Relaxed structures: Pnma ThSe2(001) on Cmcm AgCuS(001)

3 cells of ThSe2(001) on 8 of AgCuS(001), with [100] along [1-10]; the film is strained by +2.8% and +1.6% in the plane and −1.7% along its normal. The learned potential PET-MAD placed the film on the substrate, for up to three pairs of terminations. DFT then relaxed up to 6 Å on each side of the interface, with the rest of the substrate held and the rest of the film rigid, and the same atoms of each slab alone.

The interface (48 Ag, 48 Cu, 48 S, 60 Se and 30 Th atoms), relaxed in r2SCAN+rVV10:
234
Lattice="7.7853 0 0 0.1661 13.579 0 0 0 60.48" pbc="T T F"
S 5.107 3.822 7.081
S 1.298 10.612 7.081
Ag 6.61 2.937 8.742
Ag 2.801 9.726 8.742
Ag 3.758 2.965 8.87
Ag 5.234 5.434 8.86
Ag 7.733 9.755 8.87
Ag 1.425 12.224 8.86
Ag 3.594 0.185 9.393
Ag 7.57 6.974 9.393
S 1.624 5.888 10.847
S 5.599 12.678 10.847
S 7.533 2.425 10.904
S 3.723 9.215 10.904
Cu 1.709 1.283 10.999
Cu 5.684 8.073 10.999
Cu 5.582 1.326 11.104
Cu 7.544 4.658 11.102
Cu 3.56 4.763 11.073
Cu 1.772 8.115 11.104
Cu 3.734 11.448 11.102
Cu 7.536 11.553 11.073
S 5.549 5.858 11.242
S 1.74 12.647 11.242
S 3.573 2.494 11.255
S 7.548 9.283 11.255
Ag 7.72 0.065 12.848
Ag 3.91 6.855 12.848
Ag 6.043 3.297 12.921
Ag 1.897 3.424 12.851
Ag 2.234 10.086 12.921
Ag 5.873 10.213 12.851
Ag 0.401 6.599 13.004
Ag 4.376 13.388 13.004
S 2.718 0.688 14.928
S 6.611 0.688 14.928
Cu 0.756 1.837 14.928
Cu 4.648 1.837 14.928
S 0.813 4.083 14.928
S 4.706 4.083 14.928
Cu 2.744 5.232 14.928
Cu 6.636 5.232 14.928
S 2.801 7.477 14.928
S 6.694 7.477 14.928
Cu 0.839 8.626 14.928
Cu 4.731 8.626 14.928
S 0.896 10.872 14.928
S 4.789 10.872 14.928
Cu 2.826 12.021 14.928
Cu 6.719 12.021 14.928
Ag 0 0 16.956
Ag 3.893 0 16.956
Ag 1.988 3.395 16.956
Ag 5.88 3.395 16.956
Ag 0.083 6.79 16.956
Ag 3.976 6.79 16.956
Ag 2.071 10.184 16.956
Ag 5.963 10.184 16.956
Cu 1.232 1.558 18.984
Cu 5.125 1.558 18.984
S 3.163 2.707 18.984
S 7.055 2.707 18.984
Cu 3.22 4.953 18.984
Cu 7.113 4.953 18.984
S 1.258 6.102 18.984
S 5.15 6.102 18.984
Cu 1.315 8.347 18.984
Cu 5.208 8.347 18.984
S 3.246 9.496 18.984
S 7.138 9.496 18.984
Cu 3.303 11.742 18.984
Cu 7.196 11.742 18.984
S 1.341 12.891 18.984
S 5.233 12.891 18.984
Ag 0 0 21.012
Ag 3.893 0 21.012
Ag 1.988 3.395 21.012
Ag 5.88 3.395 21.012
Ag 0.083 6.79 21.012
Ag 3.976 6.79 21.012
Ag 2.071 10.184 21.012
Ag 5.963 10.184 21.012
S 2.718 0.688 23.041
S 6.611 0.688 23.041
Cu 0.756 1.837 23.041
Cu 4.648 1.837 23.041
S 0.813 4.083 23.041
S 4.706 4.083 23.041
Cu 2.744 5.232 23.041
Cu 6.636 5.232 23.041
S 2.801 7.477 23.041
S 6.694 7.477 23.041
Cu 0.839 8.626 23.041
Cu 4.731 8.626 23.041
S 0.896 10.872 23.041
S 4.789 10.872 23.041
Cu 2.826 12.021 23.041
Cu 6.719 12.021 23.041
Ag 0 0 25.069
Ag 3.893 0 25.069
Ag 1.988 3.395 25.069
Ag 5.88 3.395 25.069
Ag 0.083 6.79 25.069
Ag 3.976 6.79 25.069
Ag 2.071 10.184 25.069
Ag 5.963 10.184 25.069
S 1.591 5.795 26.731
S 1.8 12.691 26.722
Cu 5.503 1.336 26.841
S 3.558 2.513 26.843
Cu 3.878 11.428 26.772
S 5.788 12.632 26.763
Cu 1.552 1.405 26.885
S 7.381 2.531 26.91
Cu 7.355 4.807 26.873
S 5.416 5.996 26.997
Cu 5.281 8.271 26.966
S 3.301 9.305 27.083
S 7.27 9.322 27.059
Cu 1.414 7.995 27.195
Cu 7.856 11.471 27.234
Cu 3.544 4.734 27.346
Ag 3.682 13.566 28.378
Ag 1.281 3.747 28.787
Cu 6.248 13.328 28.839
Cu 5.401 5.426 29.168
Ag 6.216 10.609 29.168
Ag 6.524 7.879 29.344
Ag 3.019 10.501 29.322
Ag 4.074 3.033 29.465
S 1.283 7.702 29.524
S 1.747 0.984 29.906
Ag 0.707 12.155 29.905
S 6.768 3.979 30.174
Cu 7.404 1.148 30.445
Ag 2.867 5.351 30.351
Cu 0.246 5.825 30.353
S 5.186 0.933 30.516
Cu 0.733 9.46 30.752
S 4.848 6.973 30.919
Cu 3.222 12.837 30.887
Cu 2.893 8.069 30.987
S 4.734 11.052 31.085
Cu 1.996 2.734 31.313
Se 7.911 10.99 32.411
Se 7.833 6.644 32.67
Se 0.025 1.965 32.763
Th 6.006 4.374 32.842
Se 2.901 4.239 32.921
Th 5.728 8.784 32.903
Th 5.886 13.227 32.974
Se 2.752 8.804 33.229
Se 2.882 13.319 33.244
Se 4.945 2.064 34.494
Se 4.869 6.487 34.571
Se 4.943 11.013 34.609
Th 1.938 6.523 34.948
Th 1.998 11.049 34.949
Th 2.036 2.023 34.977
Se 7.624 4.292 35.396
Se 7.551 8.816 35.405
Se 7.639 13.191 35.423
Se 3.643 4.224 36.884
Se 3.705 8.773 36.927
Se 3.782 13.382 36.909
Th 5.825 2.019 37.305
Th 5.88 6.546 37.305
Th 5.936 11.072 37.305
Se 1.052 1.99 37.748
Se 1.107 6.516 37.748
Se 1.162 11.043 37.748
Se 6.716 4.273 38.984
Se 6.772 8.799 38.984
Se 6.827 13.325 38.984
Th 1.946 4.244 39.43
Th 2.002 8.77 39.43
Th 2.057 13.296 39.43
Se 4.094 1.997 39.822
Se 4.149 6.524 39.822
Se 4.205 11.05 39.822
Se 0.202 1.994 41.373
Se 0.257 6.52 41.373
Se 0.313 11.046 41.373
Th 5.833 4.246 41.765
Th 5.888 8.772 41.765
Th 5.944 13.299 41.765
Se 2.822 4.276 42.213
Se 2.877 8.802 42.213
Se 2.933 13.328 42.213
Se 4.944 1.99 43.448
Se 4.999 6.517 43.448
Se 5.054 11.043 43.448
Th 1.929 2.024 43.89
Th 1.984 6.551 43.89
Th 2.04 11.077 43.89
Se 7.566 4.27 44.285
Se 7.621 8.796 44.285
Se 7.676 13.322 44.285
Se 3.674 4.266 45.839
Se 3.729 8.793 45.839
Se 3.785 13.319 45.839
Th 5.825 2.019 46.232
Th 5.88 6.546 46.232
Th 5.936 11.072 46.232
Se 1.052 1.99 46.675
Se 1.107 6.516 46.675
Se 1.162 11.043 46.675
Se 6.716 4.273 47.912
Se 6.772 8.799 47.912
Se 6.827 13.325 47.912
Th 1.946 4.244 48.357
Th 2.002 8.77 48.357
Th 2.057 13.296 48.357
Se 4.077 1.987 48.75
Se 4.133 6.514 48.75
Se 4.188 11.04 48.75
Se 0.113 2.014 50.257
Se 0.168 6.541 50.257
Se 0.224 11.067 50.257
Th 5.814 4.289 50.873
Th 5.87 8.816 50.873
Th 5.925 13.342 50.873
Se 2.903 4.264 51.082
Se 2.958 8.79 51.082
Se 3.014 13.317 51.082
Th 1.801 2.011 52.536
Th 1.857 6.537 52.536
Th 1.912 11.063 52.536
Se 4.955 2.011 52.628
Se 5.01 6.537 52.628
Se 5.066 11.064 52.628
Se 0.265 4.287 53.468
Se 0.32 8.813 53.468
Se 0.376 13.339 53.468

The strained slab of Pnma ThSe2(001) alone (60 Se and 30 Th atoms), relaxed in r2SCAN+rVV10:
90
Lattice="7.7853 0 0 0.1661 13.579 0 0 0 34.56" pbc="T T F"
Se 7.331 11.022 6.486
Se 7.564 2.003 6.941
Se 7.617 6.465 6.941
Th 5.988 8.788 7.639
Se 2.963 13.239 7.644
Th 6.046 13.282 7.637
Se 2.853 4.242 7.651
Se 2.903 8.832 7.652
Th 5.894 4.245 7.775
Se 4.843 1.941 9.181
Se 4.898 6.562 9.179
Se 5.091 11.043 9.166
Th 1.908 1.942 9.328
Th 1.965 6.521 9.33
Th 2.235 11.028 9.534
Se 7.734 8.811 9.944
Se 7.79 13.253 9.942
Se 7.625 4.242 10.039
Se 3.756 4.274 11.507
Se 3.774 8.858 11.488
Se 3.812 13.252 11.48
Th 5.873 2.015 11.876
Th 5.928 6.541 11.876
Th 5.983 11.067 11.876
Se 1.099 1.986 12.319
Se 1.155 6.512 12.319
Se 1.21 11.038 12.319
Se 6.764 4.268 13.556
Se 6.819 8.794 13.556
Se 6.875 13.321 13.556
Th 1.994 4.239 14.001
Th 2.049 8.765 14.001
Th 2.105 13.292 14.001
Se 4.142 1.993 14.393
Se 4.197 6.519 14.393
Se 4.253 11.045 14.393
Se 0.25 1.989 15.945
Se 0.305 6.515 15.945
Se 0.36 11.042 15.945
Th 5.881 4.241 16.337
Th 5.936 8.768 16.337
Th 5.991 13.294 16.337
Se 2.87 4.271 16.784
Se 2.925 8.797 16.784
Se 2.98 13.324 16.784
Se 4.991 1.986 18.019
Se 5.047 6.512 18.019
Se 5.102 11.038 18.019
Th 1.977 2.02 18.461
Th 2.032 6.546 18.461
Th 2.087 11.072 18.461
Se 7.613 4.265 18.856
Se 7.669 8.791 18.856
Se 7.724 13.318 18.856
Se 3.722 4.262 20.411
Se 3.777 8.788 20.411
Se 3.833 13.314 20.411
Th 5.873 2.015 20.803
Th 5.928 6.541 20.803
Th 5.983 11.067 20.803
Se 1.099 1.986 21.247
Se 1.155 6.512 21.247
Se 1.21 11.038 21.247
Se 6.764 4.268 22.483
Se 6.819 8.794 22.483
Se 6.875 13.321 22.483
Th 1.994 4.239 22.929
Th 2.049 8.765 22.929
Th 2.105 13.292 22.929
Se 4.125 1.983 23.321
Se 4.18 6.509 23.321
Se 4.236 11.036 23.321
Se 0.161 2.01 24.829
Se 0.216 6.536 24.829
Se 0.271 11.062 24.829
Th 5.862 4.285 25.444
Th 5.918 8.811 25.444
Th 5.973 13.337 25.444
Se 2.951 4.259 25.653
Se 3.006 8.786 25.653
Se 3.061 13.312 25.653
Th 1.849 2.006 27.108
Th 1.905 6.532 27.108
Th 1.96 11.059 27.108
Se 5.003 2.006 27.199
Se 5.058 6.533 27.199
Se 5.113 11.059 27.199
Se 0.313 4.282 28.039
Se 0.368 8.809 28.039
Se 0.423 13.335 28.039

The interface (48 Ag, 48 Cu, 48 S, 60 Se and 30 Th atoms), relaxed in r2SCAN+rVV10:
234
Lattice="7.7853 0 0 0.1661 13.579 0 0 0 60.48" pbc="T T F"
S 5.545 0.659 7.316
S 1.736 7.449 7.316
S 2.131 3.212 7.377
S 6.107 10.002 7.377
Cu 3.809 1.879 7.546
Cu 7.784 8.668 7.546
Cu 1.909 5.345 7.626
Cu 5.885 12.134 7.626
Ag 6.678 1.272 9.344
Ag 3.665 3.816 9.329
Ag 2.868 8.061 9.344
Ag 7.64 10.606 9.329
Ag 0.833 3.515 9.383
Ag 4.809 10.305 9.383
Ag 4.081 0.006 9.494
Ag 0.271 6.796 9.494
S 2.532 0.817 11.383
S 6.507 7.607 11.383
Cu 0.56 1.897 11.545
Cu 6.302 5.413 11.548
Cu 4.536 8.687 11.545
Cu 2.493 12.203 11.548
Cu 4.327 2.146 11.612
S 4.33 4.389 11.572
Cu 2.264 5.489 11.557
Cu 0.517 8.936 11.612
S 0.521 11.179 11.572
Cu 6.24 12.278 11.557
S 6.297 0.944 11.729
S 0.417 4.198 11.652
S 2.487 7.733 11.729
S 4.393 10.987 11.652
Ag 0 0 13.431
Ag 3.893 0 13.431
Ag 1.988 3.395 13.431
Ag 5.88 3.395 13.431
Ag 0.083 6.79 13.431
Ag 3.976 6.79 13.431
Ag 2.071 10.184 13.431
Ag 5.963 10.184 13.431
Cu 1.232 1.558 15.459
Cu 5.125 1.558 15.459
S 3.163 2.707 15.459
S 7.055 2.707 15.459
Cu 3.22 4.953 15.459
Cu 7.113 4.953 15.459
S 1.258 6.102 15.459
S 5.15 6.102 15.459
Cu 1.315 8.347 15.459
Cu 5.208 8.347 15.459
S 3.246 9.496 15.459
S 7.138 9.496 15.459
Cu 3.303 11.742 15.459
Cu 7.196 11.742 15.459
S 1.341 12.891 15.459
S 5.233 12.891 15.459
Ag 0 0 17.487
Ag 3.893 0 17.487
Ag 1.988 3.395 17.487
Ag 5.88 3.395 17.487
Ag 0.083 6.79 17.487
Ag 3.976 6.79 17.487
Ag 2.071 10.184 17.487
Ag 5.963 10.184 17.487
S 2.718 0.688 19.515
S 6.611 0.688 19.515
Cu 0.756 1.837 19.515
Cu 4.648 1.837 19.515
S 0.813 4.083 19.515
S 4.706 4.083 19.515
Cu 2.744 5.232 19.515
Cu 6.636 5.232 19.515
S 2.801 7.477 19.515
S 6.694 7.477 19.515
Cu 0.839 8.626 19.515
Cu 4.731 8.626 19.515
S 0.896 10.872 19.515
S 4.789 10.872 19.515
Cu 2.826 12.021 19.515
Cu 6.719 12.021 19.515
Ag 0 0 21.543
Ag 3.893 0 21.543
Ag 1.988 3.395 21.543
Ag 5.88 3.395 21.543
Ag 0.083 6.79 21.543
Ag 3.976 6.79 21.543
Ag 2.071 10.184 21.543
Ag 5.963 10.184 21.543
Cu 1.232 1.558 23.572
Cu 5.125 1.558 23.572
S 3.163 2.707 23.572
S 7.055 2.707 23.572
Cu 3.22 4.953 23.572
Cu 7.113 4.953 23.572
S 1.258 6.102 23.572
S 5.15 6.102 23.572
Cu 1.315 8.347 23.572
Cu 5.208 8.347 23.572
S 3.246 9.496 23.572
S 7.138 9.496 23.572
Cu 3.303 11.742 23.572
Cu 7.196 11.742 23.572
S 1.341 12.891 23.572
S 5.233 12.891 23.572
Ag 0 0 25.6
Ag 3.893 0 25.6
Ag 1.988 3.395 25.6
Ag 5.88 3.395 25.6
Ag 0.083 6.79 25.6
Ag 3.976 6.79 25.6
Ag 2.071 10.184 25.6
Ag 5.963 10.184 25.6
S 5.984 0.978 27.02
S 6.338 7.776 27.179
S 4.324 11.244 27.24
S 0.525 4.374 27.334
Cu 6.365 12.251 27.333
Cu 0.125 2.154 27.379
S 4.332 4.236 27.375
Cu 0.566 8.821 27.367
Cu 2.38 12.31 27.442
Cu 6.252 5.486 27.472
S 0.512 11.085 27.458
Cu 3.815 2.035 27.715
Cu 2.48 5.606 27.689
S 2.645 7.834 27.706
S 1.957 0.856 28.032
Cu 4.518 9.02 28.134
Ag 0.65 6.953 29.203
Ag 5.506 0.476 29.374
Ag 2.045 3.475 29.355
Ag 4.917 3.46 29.749
Ag 3.845 11.6 29.727
Cu 0.539 0.902 29.818
S 5.88 9.776 29.902
Ag 0.783 10.24 29.862
S 6.298 5.899 30.111
Cu 5.14 7.745 30.336
Ag 2.945 5.955 30.505
Ag 3.103 1.185 30.63
S 7.286 2.77 30.61
S 7.229 12.753 30.832
Cu 0.443 4.818 30.877
Cu 1.665 12.461 31.321
Se 4.002 12.568 32.17
Se 3.997 3.412 32.266
Se 3.921 7.899 32.343
Th 5.971 10.307 32.514
Th 6.109 1.176 32.62
Se 1.226 10.238 32.573
Th 5.9 5.7 32.838
Se 1.222 5.673 32.921
Se 1.316 1.13 32.989
Se 6.895 8.075 34.248
Se 6.924 3.402 34.35
Se 6.951 12.441 34.321
Th 2.069 3.381 34.699
Th 2.033 7.994 34.666
Th 2.088 12.451 34.728
Se 4.178 10.242 35.048
Se 4.235 1.141 35.14
Se 4.185 5.662 35.235
Se 0.334 5.752 36.636
Se 0.428 10.203 36.624
Se 0.297 1.124 36.676
Th 5.913 3.41 37.048
Th 5.968 7.937 37.048
Th 6.024 12.463 37.048
Se 2.901 3.44 37.492
Se 2.956 7.966 37.492
Se 3.012 12.492 37.492
Se 5.022 1.157 38.728
Se 5.077 5.684 38.728
Se 5.132 10.21 38.728
Th 2.006 1.186 39.174
Th 2.062 5.712 39.174
Th 2.117 10.239 39.174
Se 7.644 3.433 39.566
Se 7.699 7.959 39.566
Se 7.755 12.485 39.566
Se 3.751 3.436 41.117
Se 3.806 7.962 41.117
Se 3.861 12.489 41.117
Th 5.905 1.184 41.509
Th 5.96 5.71 41.509
Th 6.016 10.237 41.509
Se 1.131 1.154 41.957
Se 1.186 5.681 41.957
Se 1.241 10.207 41.957
Se 6.794 3.439 43.191
Se 6.85 7.966 43.191
Se 6.905 12.492 43.191
Th 2.024 3.405 43.634
Th 2.079 7.932 43.634
Th 2.134 12.458 43.634
Se 4.172 1.16 44.029
Se 4.228 5.686 44.029
Se 4.283 10.213 44.029
Se 0.278 1.164 45.583
Se 0.334 5.69 45.583
Se 0.389 10.216 45.583
Th 5.913 3.41 45.976
Th 5.968 7.937 45.976
Th 6.024 12.463 45.976
Se 2.901 3.44 46.419
Se 2.956 7.966 46.419
Se 3.012 12.492 46.419
Se 5.022 1.157 47.656
Se 5.077 5.684 47.656
Se 5.132 10.21 47.656
Th 2.006 1.186 48.101
Th 2.062 5.712 48.101
Th 2.117 10.239 48.101
Se 7.661 3.442 48.494
Se 7.716 7.969 48.494
Se 7.771 12.495 48.494
Se 3.84 3.415 50.001
Se 3.895 7.942 50.001
Se 3.95 12.468 50.001
Th 5.923 1.141 50.617
Th 5.979 5.667 50.617
Th 6.034 10.193 50.617
Se 1.05 1.166 50.826
Se 1.105 5.692 50.826
Se 1.16 10.218 50.826
Th 2.151 3.419 52.28
Th 2.207 7.946 52.28
Th 2.262 12.472 52.28
Se 6.783 3.419 52.372
Se 6.838 7.945 52.372
Se 6.893 12.472 52.372
Se 3.688 1.143 53.212
Se 3.743 5.669 53.212
Se 3.798 10.196 53.212

The interface (48 Ag, 48 Cu, 48 S, 60 Se and 30 Th atoms), relaxed in r2SCAN+rVV10:
234
Lattice="7.7853 0 0 0.1661 13.579 0 0 0 60.48" pbc="T T F"
S 0.767 6.334 7.538
S 4.743 13.123 7.538
S 2.717 3.165 7.606
S 4.51 6.316 7.599
S 6.693 9.954 7.606
S 0.701 13.105 7.599
Cu 1.419 1.466 7.889
Cu 5.395 8.256 7.889
Cu 4.026 1.543 8.046
Cu 0.216 8.332 8.046
Cu 2.586 5.333 8.093
Cu 6.537 5.889 8.086
Cu 6.561 12.122 8.093
Cu 2.727 12.679 8.086
Ag 4.674 4.073 9.349
Ag 0.864 10.863 9.349
Ag 7.481 0.446 9.704
Ag 1.484 3.445 9.71
Ag 3.671 7.236 9.704
Ag 5.459 10.234 9.71
Ag 0.589 6.497 10.043
Ag 4.564 13.286 10.043
S 2.595 0.761 11.744
Cu 6.372 5.327 11.741
S 6.571 7.551 11.744
Cu 2.563 12.117 11.741
S 6.414 0.891 11.838
Cu 0.664 1.894 11.805
Cu 4.434 2.026 11.756
S 0.548 4.159 11.834
S 4.438 4.245 11.822
Cu 2.44 5.416 11.823
S 2.604 7.68 11.838
Cu 4.64 8.683 11.805
Cu 0.625 8.816 11.756
S 4.523 10.948 11.834
S 0.628 11.035 11.822
Cu 6.415 12.205 11.823
Ag 0 0 13.709
Ag 3.893 0 13.709
Ag 1.988 3.395 13.709
Ag 5.88 3.395 13.709
Ag 0.083 6.79 13.709
Ag 3.976 6.79 13.709
Ag 2.071 10.184 13.709
Ag 5.963 10.184 13.709
Cu 1.232 1.558 15.737
Cu 5.125 1.558 15.737
S 3.163 2.707 15.737
S 7.055 2.707 15.737
Cu 3.22 4.953 15.737
Cu 7.113 4.953 15.737
S 1.258 6.102 15.737
S 5.15 6.102 15.737
Cu 1.315 8.347 15.737
Cu 5.208 8.347 15.737
S 3.246 9.496 15.737
S 7.138 9.496 15.737
Cu 3.303 11.742 15.737
Cu 7.196 11.742 15.737
S 1.341 12.891 15.737
S 5.233 12.891 15.737
Ag 0 0 17.765
Ag 3.893 0 17.765
Ag 1.988 3.395 17.765
Ag 5.88 3.395 17.765
Ag 0.083 6.79 17.765
Ag 3.976 6.79 17.765
Ag 2.071 10.184 17.765
Ag 5.963 10.184 17.765
S 2.718 0.688 19.793
S 6.611 0.688 19.793
Cu 0.756 1.837 19.793
Cu 4.648 1.837 19.793
S 0.813 4.083 19.793
S 4.706 4.083 19.793
Cu 2.744 5.232 19.793
Cu 6.636 5.232 19.793
S 2.801 7.477 19.793
S 6.694 7.477 19.793
Cu 0.839 8.626 19.793
Cu 4.731 8.626 19.793
S 0.896 10.872 19.793
S 4.789 10.872 19.793
Cu 2.826 12.021 19.793
Cu 6.719 12.021 19.793
Ag 0 0 21.821
Ag 3.893 0 21.821
Ag 1.988 3.395 21.821
Ag 5.88 3.395 21.821
Ag 0.083 6.79 21.821
Ag 3.976 6.79 21.821
Ag 2.071 10.184 21.821
Ag 5.963 10.184 21.821
Cu 1.232 1.558 23.849
Cu 5.125 1.558 23.849
S 3.163 2.707 23.849
S 7.055 2.707 23.849
Cu 3.22 4.953 23.849
Cu 7.113 4.953 23.849
S 1.258 6.102 23.849
S 5.15 6.102 23.849
Cu 1.315 8.347 23.849
Cu 5.208 8.347 23.849
S 3.246 9.496 23.849
S 7.138 9.496 23.849
Cu 3.303 11.742 23.849
Cu 7.196 11.742 23.849
S 1.341 12.891 23.849
S 5.233 12.891 23.849
Ag 5.531 3.609 25.748
Ag 5.842 10.228 25.831
Ag 1.881 10.307 25.782
Ag 3.845 -0.001 25.865
Ag 1.832 3.398 25.852
Ag 3.965 6.793 25.914
Ag 0.184 6.757 25.971
Ag 0.466 0.082 26.068
S 6.265 1.027 27.337
Cu 6.306 5.44 27.632
Cu 6.344 12.386 27.596
Cu 4.309 2.173 27.704
S 0.492 4.364 27.688
S 2.466 7.734 27.724
S 0.502 11.199 27.671
S 2.496 0.862 27.759
S 6.39 7.74 27.766
Cu 0.511 8.944 27.759
Cu 4.421 8.866 27.799
S 4.485 11.114 27.785
Cu 2.484 12.203 27.785
Cu 2.385 5.506 27.856
Cu 0.414 2.083 27.995
S 4.346 4.374 28.037
Ag 6.394 10.241 29.494
Ag 5.737 0.734 29.686
Ag 6.451 3.582 29.7
Ag 5.873 6.795 29.946
Ag 3.362 3.05 30.059
Ag 3.176 7.768 30.06
Ag 3.484 10.71 30.087
Ag 2.896 0.058 30.191
S 0.916 1.975 30.306
S 1.175 9.691 30.698
Se 6.349 5.253 31.893
Se 6.071 0.652 32.146
Se 6.02 9.766 32.061
Th 0.306 11.899 32.319
Se 3.335 12.148 32.4
Th 0.36 7.689 32.466
Se 3.405 7.474 32.573
Th 0.383 2.942 32.696
Se 3.433 3.023 32.721
Se 1.171 0.539 34.075
Se 1.282 5.37 34.077
Se 1.313 9.862 34.119
Th 4.102 0.7 34.436
Th 4.21 5.269 34.436
Th 4.235 9.804 34.438
Se 6.372 7.551 34.882
Se 6.39 11.979 34.86
Se 6.327 3.017 34.994
Se 2.437 2.958 36.384
Se 2.542 7.538 36.395
Se 2.609 12.026 36.406
Th 0.244 0.699 36.815
Th 0.299 5.226 36.815
Th 0.355 9.752 36.815
Se 5.017 0.728 37.259
Se 5.073 5.255 37.259
Se 5.128 9.781 37.259
Se 7.193 2.972 38.495
Se 7.248 7.498 38.495
Se 7.304 12.025 38.495
Th 4.178 3.001 38.941
Th 4.233 7.527 38.941
Th 4.289 12.054 38.941
Se 1.975 0.721 39.333
Se 2.03 5.247 39.333
Se 2.085 9.774 39.333
Se 5.867 0.725 40.884
Se 5.922 5.251 40.884
Se 5.978 9.777 40.884
Th 0.291 2.999 41.276
Th 0.347 7.525 41.276
Th 0.402 12.052 41.276
Se 3.302 2.969 41.724
Se 3.358 7.496 41.724
Se 3.413 12.022 41.724
Se 1.125 0.728 42.958
Se 1.181 5.254 42.958
Se 1.236 9.781 42.958
Th 4.14 0.694 43.401
Th 4.195 5.22 43.401
Th 4.25 9.747 43.401
Se 6.344 2.975 43.795
Se 6.399 7.502 43.795
Se 6.455 12.028 43.795
Se 2.45 2.979 45.35
Se 2.505 7.505 45.35
Se 2.561 12.031 45.35
Th 0.244 0.699 45.743
Th 0.299 5.226 45.743
Th 0.355 9.752 45.743
Se 5.017 0.728 46.186
Se 5.073 5.255 46.186
Se 5.128 9.781 46.186
Se 7.193 2.972 47.423
Se 7.248 7.498 47.423
Se 7.304 12.025 47.423
Th 4.178 3.001 47.868
Th 4.233 7.527 47.868
Th 4.289 12.054 47.868
Se 1.991 0.731 48.261
Se 2.047 5.257 48.261
Se 2.102 9.784 48.261
Se 5.956 0.704 49.768
Se 6.011 5.23 49.768
Se 6.066 9.757 49.768
Th 0.31 2.955 50.384
Th 0.365 7.482 50.384
Th 0.42 12.008 50.384
Se 3.221 2.981 50.593
Se 3.276 7.507 50.593
Se 3.332 12.033 50.593
Th 4.267 0.708 52.047
Th 4.323 5.234 52.047
Th 4.378 9.761 52.047
Se 1.114 0.707 52.139
Se 1.169 5.234 52.139
Se 1.224 9.76 52.139
Se 5.859 2.958 52.979
Se 5.914 7.484 52.979
Se 5.97 12.011 52.979
